Relaxed surfaces of SBe4P2 (I-4m2)

Miller indices refer to the conventional cell with roughly a = 3.5 Å, c = 15.1 Å. A slab's termination, or an adsorbate's site, needn't be the most stable one. Unless it was free, the lattice is the bulk crystal's, which may come from another functional.

A (101) slab (16 Be, 8 P and 4 S atoms), relaxed in r2SCAN with the first 10 atoms held:
28
Lattice="3.5321 0 0 -1.766 7.775 0 0 0 26.8051" pbc="T T F"
Be 1.766 5.431 10.854
P 1.766 1.227 11.687
Be 0 2.484 11.98
S 1.766 6.17 12.84
Be 0 7.311 13.106
Be 1.766 2.082 13.699
P 0 3.339 13.993
Be 1.766 4.628 14.293
P 1.766 0.425 15.126
Be 0 1.681 15.419
P 0 4.911 6.891
Be 1.766 3.692 7.055
Be 1.766 5.817 7.753
P 1.766 2.012 8.214
Be 0 3.243 8.582
S 1.766 6.978 9.406
Be 1.766 0.369 9.624
Be 1.766 2.889 10.214
P 0 4.157 10.561
S 1.766 5.374 16.274
Be 0 6.529 16.585
Be 1.766 1.263 17.117
P 0 2.529 17.465
Be 1.766 3.833 17.749
Be 0 0.755 18.608
P 0 7.461 18.655
Be 0 5.507 19.441
S 1.766 4.524 19.705

A (116) slab (24 Be, 12 P and 6 S atoms), relaxed in r2SCAN:
42
Lattice="4.9951 0 0 0 10.6523 0 0 0 22.6437" pbc="T T F"
P 0.029 7.087 6.721
P 4.88 3.604 6.779
S 0.044 10.581 6.834
Be 1.04 5.369 7.093
Be 3.833 5.423 7.166
Be 4.129 1.663 7.261
Be 4.078 8.86 7.325
Be 1.258 10.574 8.523
P 2.445 1.783 8.587
Be 1.193 3.566 8.622
Be 3.695 3.596 8.635
Be 1.138 7.192 8.635
P 2.413 5.379 8.708
S 2.486 8.86 8.654
P 4.972 0.017 10.403
Be 1.25 1.8 10.446
Be 3.705 1.806 10.43
P 4.96 3.591 10.436
S 4.958 7.145 10.434
Be 3.702 8.846 10.395
Be 3.728 5.429 10.53
Be 1.23 7.092 12.114
Be 1.208 0.063 12.214
Be 3.748 0.069 12.197
P 2.474 1.852 12.241
Be 1.204 3.675 12.249
S 2.46 5.376 12.21
P 2.463 8.93 12.208
P 4.91 7.142 13.936
S 4.984 3.661 13.989
Be 3.636 5.329 14.009
Be 1.197 8.925 14.009
Be 3.691 8.955 14.022
P 4.943 0.086 14.057
Be 3.756 1.947 14.121
Be 1.581 3.661 15.319
Be 1.631 0.205 15.383
Be 1.335 7.098 15.478
Be 3.538 7.152 15.551
S 2.541 1.94 15.81
P 2.527 5.434 15.922
P 2.382 8.917 15.865

A (101) slab (16 Be, 8 P and 4 S atoms), relaxed in r2SCAN with the first 10 atoms held:
28
Lattice="3.5321 0 0 -1.766 7.775 0 0 0 26.539" pbc="T T F"
Be 1.766 2.885 11.12
P 0 4.141 11.413
Be 1.766 5.431 11.714
P 1.766 1.227 12.546
Be 0 2.484 12.84
S 1.766 6.17 13.699
Be 0 7.311 13.966
Be 1.766 2.082 14.559
P 0 3.339 14.853
Be 1.766 4.628 15.153
S 1.766 7.737 6.785
Be 1.766 0.702 7.446
P 0 4.895 7.791
Be 1.766 3.857 7.932
Be 1.766 6.226 8.21
P 1.766 2.068 9.088
Be 0 3.315 9.379
S 1.766 6.961 10.247
Be 1.766 0.319 10.543
P 1.766 0.435 15.989
Be 0 1.677 16.292
S 1.766 5.366 17.105
Be 0 6.483 17.535
Be 1.766 1.086 18.054
Be 1.766 3.6 18.087
P 0 2.533 18.488
Be 0 0.618 19.465
P 0 7.319 19.491

A (102) slab (28 Be, 14 P and 7 S atoms), relaxed in r2SCAN with the first 21 atoms held:
49
Lattice="3.5321 0 0 0 16.7102 0 0 0 25.3385" pbc="T T F"
Be 0 7.177 10.516
P 0 3.107 10.566
P 1.766 0.022 11.076
Be 1.766 4.307 11.126
Be 0 1.191 11.621
Be 0 9.546 11.621
S 0 13.724 11.621
Be 1.766 14.786 12.117
P 1.766 10.716 12.167
P 0 7.63 12.676
Be 0 11.916 12.727
Be 1.766 0.445 13.222
S 1.766 4.622 13.222
Be 1.766 8.8 13.222
Be 0 5.684 13.717
P 0 1.614 13.767
Be 1.766 2.814 14.327
P 1.766 15.239 14.277
Be 0 8.053 14.822
S 0 12.231 14.822
Be 0 16.408 14.822
Be 1.766 3.361 7.041
P 0 4.596 7.17
P 1.766 1.477 7.841
Be 1.766 5.3 8.189
S 0 15.09 8.287
Be 0 2.58 8.436
Be 1.766 16.077 8.379
Be 0 11.025 8.731
P 1.766 12.109 8.826
Be 0 13.367 9.404
P 0 9.067 9.514
Be 1.766 1.887 9.963
Be 1.766 10.234 10.025
S 1.766 6.094 10.065
Be 1.766 13.269 15.319
P 1.766 9.192 15.454
Be 0 10.42 15.954
P 0 6.19 16.054
Be 1.766 7.245 16.227
Be 1.766 15.495 16.335
Be 0 4.191 16.391
S 1.766 3.159 16.506
Be 1.766 1.178 16.932
P 0 0.111 17.218
P 1.766 13.789 17.62
Be 0 14.821 17.832
Be 1.766 11.697 17.944
S 0 10.705 18.032

A (105) slab (20 Be, 10 P and 5 S atoms), relaxed in r2SCAN with the first 12 atoms held:
35
Lattice="3.5321 0 0 -1.766 11.632 0 0 0 24.5611" pbc="T T F"
P 0 3.304 10.674
Be 0 1.124 10.844
S 1.766 6.269 11.418
Be 1.766 4.166 11.679
Be 0 11.415 11.993
P 0 9.235 12.163
Be 0 7.032 12.308
P 0 0.623 12.973
Be 1.766 10.075 13.143
S 1.766 3.588 13.718
Be 1.766 1.485 13.978
Be 0 8.734 14.292
S 0 0.069 6.685
Be 1.766 1.111 6.891
P 1.766 3.112 7.499
Be 1.766 5.186 7.608
P 0 6.112 8.225
Be 0 3.866 8.505
Be 1.766 11.054 8.596
S 1.766 9.018 9.141
Be 1.766 6.803 9.351
Be 1.766 2.595 9.571
P 1.766 0.277 9.83
Be 0 9.64 10.065
P 0 6.605 14.475
Be 0 4.386 14.685
P 1.766 9.57 15.38
Be 1.766 7.308 15.565
Be 0 10.604 15.784
S 1.766 0.968 16.075
Be 0 1.966 16.48
P 0 3.931 16.862
Be 0 6.318 16.863
Be 1.766 4.905 17.369
P 1.766 6.964 17.707
